Relaxed structures: I-42d AgAlTe2(110) on F-43m AlSb(110)

1 cell of AgAlTe2(110) on 2 of AlSb(110), with [1-1-1] along [1-1-2]; the film is strained by +2.5% and −2.7% in the plane and −0.3% along its normal. The learned potential PET-MAD placed the film on the substrate, for up to three pairs of terminations. DFT then relaxed up to 6 Å on each side of the interface, with the rest of the substrate held and the rest of the film rigid, and the same atoms of each slab alone.

The interface (9 Ag, 31 Al, 22 Sb and 18 Te atoms), relaxed in r2SCAN+rVV10:
80
Lattice="4.3594 6.1652 0 -4.3594 6.1652 0 0 0 56" pbc="T T F"
Sb -2.184 7.9 6.666
Sb 2.175 7.9 6.666
Al -0.007 0.486 7.476
Al -0.007 6.652 7.476
Al -2.177 9.221 8.994
Al 2.182 9.221 8.994
Sb 0.002 4.606 9.132
Sb 0.002 10.772 9.132
Sb -2.178 7.736 11.247
Sb 2.181 7.736 11.247
Al -0.001 0.02 11.292
Al -0.001 6.186 11.292
Al -2.18 3.083 13.449
Al 2.18 3.083 13.449
Sb 0 4.624 13.449
Sb 0 10.789 13.449
Al 0 0 15.629
Al 0 6.165 15.629
Sb -2.18 7.707 15.629
Sb 2.18 7.707 15.629
Al -2.18 3.083 17.808
Al 2.18 3.083 17.808
Sb 0 4.624 17.808
Sb 0 10.789 17.808
Al 0 0 19.988
Al 0 6.165 19.988
Sb -2.18 7.707 19.988
Sb 2.18 7.707 19.988
Al -2.18 3.083 22.168
Al 2.18 3.083 22.168
Sb 0 4.624 22.168
Sb 0 10.789 22.168
Al -0.002 6.158 24.34
Sb -2.179 7.695 24.319
Sb 2.178 7.704 24.347
Al 0.001 12.319 24.358
Al -2.177 3.088 26.516
Sb 0.02 4.601 26.5
Al -2.182 9.199 26.503
Sb -0.02 10.771 26.547
Al 0.059 0.087 28.645
Al -0.071 6.192 28.619
Sb 2.155 7.706 28.708
Sb -2.164 7.758 28.692
Al -2.087 3.179 30.794
Te -0.038 4.773 30.846
Ag 2.174 3.117 30.889
Te 0.078 10.931 30.942
Te 2.238 7.887 32.992
Al -0.003 0.192 33.099
Ag 0.003 6.253 33.16
Te -2.236 7.871 33.262
Te -0.082 10.973 35.225
Ag -2.196 3.187 35.339
Al 2.188 3.223 35.382
Te 0.077 4.766 35.48
Te -2.089 7.85 37.501
Ag -0.003 0.117 37.61
Al 0.015 6.298 37.593
Te 2.102 7.877 37.679
Te -0.076 4.793 39.745
Al -2.162 3.213 39.832
Ag 2.181 3.203 39.814
Te 0.095 10.933 39.926
Te 2.27 7.85 41.969
Al 0.015 0.132 42.062
Ag -0.003 6.283 42.079
Te -2.257 7.877 42.148
Te -0.076 10.959 44.213
Ag -2.178 3.203 44.282
Al 2.198 3.213 44.3
Te 0.095 4.768 44.394
Te -2.135 7.763 46.351
Al 0.081 6.368 46.508
Te 2.278 7.81 46.603
Ag 0.129 12.016 46.812
Ag 2.353 3.73 48.041
Al -2.332 3.796 48.048
Te -0.092 4.949 48.682
Te 0.126 10.941 49.344

The strained slab of I-42d AgAlTe2(110) alone (9 Ag, 9 Al and 18 Te atoms), relaxed in r2SCAN+rVV10:
36
Lattice="4.3594 6.1652 0 -4.3594 6.1652 0 0 0 33.6" pbc="T T F"
Te -0.083 4.747 7.272
Te 0.116 11.117 7.96
Ag 2.046 3.733 8.592
Al -1.997 3.79 8.579
Ag -0.097 5.801 9.807
Te 2.092 7.788 9.996
Al -0.052 0.211 10.123
Te -2.184 7.765 10.273
Te -0.078 10.976 12.247
Ag -2.198 3.173 12.302
Al 2.225 3.19 12.354
Te 0.101 4.745 12.412
Te -2.086 7.831 14.478
Ag 0 0.098 14.588
Al 0.018 6.278 14.571
Te 2.105 7.858 14.657
Te -0.072 4.774 16.723
Al -2.158 3.194 16.809
Ag 2.185 3.184 16.791
Te 0.098 10.914 16.903
Te 2.273 7.831 18.946
Al 0.018 0.113 19.039
Ag 0 6.263 19.056
Te -2.254 7.858 19.125
Te -0.072 10.939 21.191
Ag -2.175 3.184 21.26
Al 2.201 3.194 21.277
Te 0.098 4.749 21.371
Te -2.132 7.744 23.328
Al 0.084 6.349 23.485
Te 2.281 7.791 23.581
Ag 0.132 11.997 23.789
Ag 2.356 3.711 25.018
Al -2.329 3.777 25.026
Te -0.089 4.929 25.659
Te 0.129 10.922 26.322
